Relaxed structures: Hf10VSnSb4

In Hf10VSnSb4, one Hf atom in 20 (6-fold site) was replaced by Zr, Ta or W. All runs used one cell of 32 atoms, in which the atoms and the lattice relaxed.

Zr substituting for Hf (6-fold site) in Hf10VSnSb4 (C2), 1 in 20, relaxed in r2SCAN:
32
Lattice="-5.5083 5.5095 2.8025 5.5083 5.5095 2.8025 0 -0.001 -11.2078" pbc="T T T"
Hf 0.842 2.372 -9.894
Hf -3.129 4.667 -7.09
Hf 3.127 6.344 -7.089
Sb 1.795 3.709 -7.009
Sb -1.798 7.307 -7.006
Hf -0.843 2.379 -6.915
V 0 0.002 -5.605
Hf 0.001 5.509 -5.603
Sn 5.506 5.509 -5.603
V 0 11.016 -5.601
Hf 0.839 2.38 -4.293
Hf -0.843 8.639 -4.292
Sb -1.798 3.711 -4.201
Sb 1.795 7.309 -4.198
Hf 3.127 4.673 -4.118
Hf -3.129 6.351 -4.117
Hf -0.001 5.509 -2.792
Hf -3.131 4.676 -1.493
Hf 3.134 6.348 -1.489
Sb 1.805 3.7 -1.41
Sb -1.802 7.319 -1.409
Hf -0.837 2.372 -1.31
Hf 0.842 8.646 -1.313
Sn -5.506 5.509 0.001
Zr 0.001 5.509 0.001
Hf -0.837 8.647 1.311
Sb -1.802 3.699 1.41
Sb 1.805 7.318 1.411
Hf 3.134 4.67 1.49
Hf -3.131 6.343 1.494
Hf -0.001 5.51 2.793
Hf 0.839 8.639 4.294

Zr substituting for Hf (6-fold site) in Hf10VSnSb4 (C2), 1 in 20, relaxed in PBEsol:
32
Lattice="-5.4742 5.4763 2.7631 5.4742 5.4763 2.7631 0 -0.0027 -11.0471" pbc="T T T"
Hf 0.84 2.359 -9.749
Hf -3.107 4.635 -6.985
Hf 3.102 6.306 -6.986
Sb 1.786 3.682 -6.91
Sb -1.789 7.263 -6.905
Hf -0.841 2.368 -6.819
V -0.001 0.002 -5.525
Hf 0.003 5.474 -5.522
Sn 5.471 5.474 -5.522
V -0.001 10.946 -5.519
Hf 0.836 2.368 -4.228
Hf -0.841 8.58 -4.225
Sb -1.789 3.686 -4.139
Hf 3.102 4.642 -4.059
Hf -3.107 6.314 -4.059
Sb 1.786 7.266 -4.134
Hf -0.002 5.474 -2.745
Hf -3.108 4.645 -1.466
Hf 3.111 6.312 -1.463
Sb 1.797 3.675 -1.384
Sb -1.793 7.277 -1.383
Hf -0.833 2.36 -1.295
Hf 0.84 8.59 -1.295
Sn -5.472 5.476 0.001
Zr 0.002 5.476 0.001
Hf -0.833 8.591 1.297
Sb -1.793 3.674 1.386
Sb 1.797 7.276 1.386
Hf 3.111 4.639 1.466
Hf -3.108 6.306 1.468
Hf -0.002 5.477 2.747
Hf 0.836 8.583 4.231

Zr substituting for Hf (6-fold site) in Hf10VSnSb4 (C2), 1 in 20, relaxed in HSE06:
32
Lattice="-5.5011 5.5019 2.8159 5.5011 5.5019 2.8159 0 0 -11.2637" pbc="T T T"
Hf 0.84 2.367 -9.946
Sn -0.001 0 -8.448
V -5.5 5.5 -8.446
Hf -3.13 4.662 -7.131
Hf 3.13 6.337 -7.129
Sb 1.791 3.706 -7.043
Sb -1.794 7.296 -7.042
Hf -0.841 2.37 -6.945
V 0.001 0.002 -5.634
Hf 0 5.502 -5.632
Hf 0.838 2.372 -4.317
Hf -0.841 8.634 -4.319
Sb -1.794 3.708 -4.222
Sb 1.791 7.297 -4.221
Hf 3.13 4.667 -4.135
Hf -3.13 6.342 -4.133
Hf -0.001 5.502 -2.806
Hf -3.132 4.667 -1.503
Hf 3.135 6.339 -1.499
Sb 1.797 3.701 -1.413
Sb -1.797 7.304 -1.412
Hf -0.837 2.364 -1.313
Hf 0.84 8.637 -1.318
Sn -5.498 5.502 0
Zr 0 5.502 0
Hf -0.837 8.64 1.313
Sb -1.797 3.7 1.412
Sb 1.797 7.303 1.413
Hf 3.135 4.665 1.499
Hf -3.132 6.337 1.503
Hf -0.001 5.502 2.806
Hf 0.838 8.632 4.317

Ta substituting for Hf (6-fold site) in Hf10VSnSb4 (C2), 1 in 20, relaxed in r2SCAN:
32
Lattice="-5.4975 5.4875 2.7933 5.4975 5.4875 2.7933 0 -0.0011 -11.1709" pbc="T T T"
V 0 0.006 -11.165
Hf 0.84 2.39 -9.854
Hf -3.116 4.65 -7.09
Hf 3.126 6.329 -7.083
Sb 1.791 3.699 -6.995
Sb -1.792 7.283 -6.99
Hf -0.842 2.377 -6.896
Sn -5.49 5.487 -5.585
Hf -0.005 5.487 -5.585
Hf 0.842 2.364 -4.279
Hf -0.842 8.596 -4.274
Sb -1.792 3.69 -4.179
Sb 1.791 7.275 -4.174
Hf 3.126 4.644 -4.086
Hf -3.116 6.323 -4.08
Hf 0 5.479 -2.75
Hf -3.118 4.653 -1.46
Hf 3.11 6.315 -1.466
Sb 1.791 3.701 -1.36
Sb -1.791 7.264 -1.363
Hf -0.84 2.375 -1.31
Hf 0.84 8.584 -1.316
Ta 0.005 5.487 0.001
Sn 5.49 5.487 0.001
V 0 10.967 -0.004
Hf -0.84 8.599 1.311
Sb -1.791 3.711 1.364
Sb 1.791 7.273 1.361
Hf 3.11 4.66 1.467
Hf -3.118 6.322 1.461
Hf 0 5.495 2.751
Hf 0.842 8.61 4.28

Ta substituting for Hf (6-fold site) in Hf10VSnSb4 (C2), 1 in 20, relaxed in PBEsol:
32
Lattice="-5.463 5.4564 2.7556 5.463 5.4564 2.7556 0 -0.0012 -11.0202" pbc="T T T"
V 0 0.002 -11.015
Hf 0.836 2.378 -9.719
Hf -3.092 4.62 -6.99
Hf 3.102 6.296 -6.987
Sb 1.783 3.676 -6.898
Sb -1.784 7.244 -6.893
Hf -0.838 2.367 -6.805
Sn -5.456 5.456 -5.51
Hf -0.004 5.456 -5.51
Hf 0.84 2.355 -4.218
Hf -0.838 8.544 -4.214
Sb -1.784 3.668 -4.126
Sb 1.783 7.235 -4.121
Hf 3.102 4.616 -4.032
Hf -3.092 6.291 -4.029
Hf 0 5.45 -2.716
Hf -3.095 4.624 -1.442
Hf 3.084 6.283 -1.445
Hf -0.837 2.366 -1.295
Sb 1.781 3.678 -1.342
Sb -1.781 7.225 -1.346
Hf 0.836 8.534 -1.3
Ta 0.004 5.456 0.001
Sn 5.455 5.456 0.001
V 0 10.909 -0.004
Sb -1.781 3.687 1.347
Sb 1.781 7.234 1.343
Hf -0.837 8.547 1.296
Hf 3.084 4.629 1.446
Hf -3.095 6.288 1.443
Hf 0 5.463 2.717
Hf 0.84 8.557 4.219

Ta substituting for Hf (6-fold site) in Hf10VSnSb4 (C2), 1 in 20, relaxed in HSE06:
32
Lattice="-5.4935 5.4784 2.806 5.4935 5.4784 2.806 0 0.0003 -11.2244" pbc="T T T"
Hf 0.84 2.387 -9.901
Hf -3.119 4.646 -7.13
Hf 3.128 6.322 -7.119
Sb 1.786 3.695 -7.034
Sb -1.788 7.273 -7.03
Hf -0.842 2.369 -6.927
Sn -5.485 5.479 -5.612
Hf -0.008 5.479 -5.612
Hf 0.842 2.352 -4.306
Hf -0.842 8.588 -4.298
Sb -1.788 3.685 -4.195
Sb 1.786 7.262 -4.19
Hf 3.128 4.635 -4.106
Hf -3.119 6.312 -4.095
Hf 0 5.469 -2.762
Hf -3.125 4.645 -1.468
Hf 3.117 6.301 -1.478
Sb 1.787 3.7 -1.361
Sb -1.786 7.245 -1.366
Hf -0.839 2.367 -1.31
Hf 0.84 8.57 -1.324
V 0 0.011 0.006
Ta 0.007 5.478 0
Sn 5.485 5.478 0
V 0 10.946 -0.006
Hf -0.839 8.59 1.31
Sb -1.786 3.712 1.366
Sb 1.787 7.257 1.361
Hf 3.117 4.655 1.478
Hf -3.125 6.312 1.467
Hf 0 5.488 2.762
Hf 0.842 8.605 4.306

W substituting for Hf (6-fold site) in Hf10VSnSb4 (C2), 1 in 20, relaxed in r2SCAN:
32
Lattice="-5.4895 5.4783 2.7856 5.4895 5.4783 2.7856 0 -0.0006 -11.1412" pbc="T T T"
V -0.001 0.012 -11.133
Hf 0.84 2.395 -9.82
Hf -3.108 4.643 -7.08
Hf 3.121 6.323 -7.078
Sb 1.787 3.695 -6.985
Sb -1.784 7.272 -6.976
Hf -0.841 2.38 -6.882
Sn -5.48 5.478 -5.57
Hf -0.003 5.478 -5.57
Hf 0.847 2.355 -4.265
Hf -0.841 8.575 -4.259
Sb -1.784 3.683 -4.165
Sb 1.787 7.261 -4.156
Hf 3.121 4.632 -4.062
Hf -3.108 6.313 -4.061
Hf 0.001 5.469 -2.713
Hf 3.099 6.302 -1.452
Hf -3.108 4.644 -1.446
Hf -0.846 2.368 -1.313
Sb 1.779 3.703 -1.329
Sb -1.784 7.243 -1.341
Hf 0.84 8.561 -1.321
W -0.002 5.478 0
Sn 5.481 5.478 0
V -0.001 10.944 -0.008
Sb -1.784 3.713 1.342
Sb 1.779 7.254 1.33
Hf -0.846 8.589 1.314
Hf -3.108 6.312 1.447
Hf 3.099 4.655 1.452
Hf 0.001 5.488 2.714
Hf 0.847 8.601 4.266

W substituting for Hf (6-fold site) in Hf10VSnSb4 (C2), 1 in 20, relaxed in PBEsol:
32
Lattice="-5.4533 5.4459 2.7506 5.4533 5.4459 2.7506 0 -0.0008 -11.0008" pbc="T T T"
V 0 0.007 -10.992
Hf 0.835 2.383 -9.695
Hf -3.082 4.613 -6.987
Hf 3.096 6.287 -6.987
Sb 1.778 3.671 -6.892
Sb -1.775 7.232 -6.883
Hf -0.837 2.368 -6.796
Sn -5.443 5.445 -5.5
Hf -0.002 5.445 -5.5
Hf 0.843 2.346 -4.21
Hf -0.837 8.522 -4.204
Sb -1.775 3.659 -4.117
Sb 1.778 7.22 -4.108
Hf 3.096 4.604 -4.013
Hf -3.082 6.278 -4.013
Hf 0 5.438 -2.685
Hf -3.084 4.614 -1.432
Hf 3.072 6.268 -1.434
Hf -0.843 2.359 -1.299
Sb 1.768 3.679 -1.316
Sb -1.773 7.202 -1.324
Hf 0.835 8.507 -1.305
W -0.001 5.446 0
Sn 5.445 5.446 0
V 0 10.883 -0.008
Sb -1.773 3.69 1.325
Sb 1.768 7.213 1.316
Hf -0.843 8.532 1.3
Hf 3.072 4.623 1.435
Hf -3.084 6.278 1.433
Hf 0 5.454 2.685
Hf 0.843 8.545 4.21

W substituting for Hf (6-fold site) in Hf10VSnSb4 (C2), 1 in 20, relaxed in HSE06:
32
Lattice="-5.4864 5.4708 2.7976 5.4864 5.4708 2.7976 0 -0.0021 -11.1862" pbc="T T T"
Hf 0.84 2.389 -9.859
Hf -3.111 4.637 -7.113
Hf 3.124 6.316 -7.108
Sb 1.78 3.691 -7.022
Sb -1.779 7.264 -7.01
Hf -0.842 2.371 -6.907
Sn -5.476 5.469 -5.592
Hf -0.007 5.469 -5.592
Hf 0.848 2.338 -4.291
Hf -0.842 8.568 -4.277
Sb -1.779 3.675 -4.174
Sb 1.78 7.247 -4.163
Hf 3.124 4.622 -4.076
Hf -3.111 6.302 -4.071
Hf 0.001 5.454 -2.719
Hf 3.105 6.286 -1.462
Hf -3.117 4.639 -1.449
Hf -0.844 2.355 -1.312
Sb 1.777 3.7 -1.326
Sb -1.778 7.224 -1.341
Hf 0.84 8.55 -1.325
V -0.001 0.019 0.008
W 0.002 5.47 0.001
Sn 5.476 5.47 0.001
V -0.001 10.921 -0.006
Sb -1.778 3.717 1.343
Sb 1.777 7.24 1.328
Hf -0.844 8.585 1.314
Hf 3.105 4.654 1.464
Hf -3.117 6.301 1.451
Hf 0.001 5.486 2.721
Hf 0.848 8.603 4.293
